Relaxed point defects in Zr5SiGa2 (Cmcm)

Each is one defect in a periodic cell, named by the atoms that it adds and removes. Nearby atoms may have rearranged, and its site needn't be the most stable one. Unless it was free, the lattice is the bulk crystal's, which may come from another functional.

One interstitial He atom (Ga4HeSi2Zr10), relaxed in r2SCAN with the lattice free:
17
Lattice="-0.0001 0.0002 5.6821 -7.02 4.0696 0.0001 -14.0401 0.0001 0" pbc="T T T"
He -13.919 0.137 1.356
Si -6.899 1.042 1.356
Ga -16.624 1.617 1.356
Ga -11.214 1.617 1.356
Zr -13.919 2.24 1.356
Zr -19.153 3.08 1.357
Zr -8.685 3.08 1.357
Zr -9.204 0.065 2.777
Zr -4.594 0.065 2.777
Zr -15.668 1.093 4.197
Zr -12.171 1.093 4.197
Zr -6.899 2.04 4.197
Ga -18.211 2.568 4.198
Ga -9.627 2.568 4.198
Si -13.919 3.183 4.197
Zr -9.204 0.065 5.618
Zr -4.594 0.065 5.618
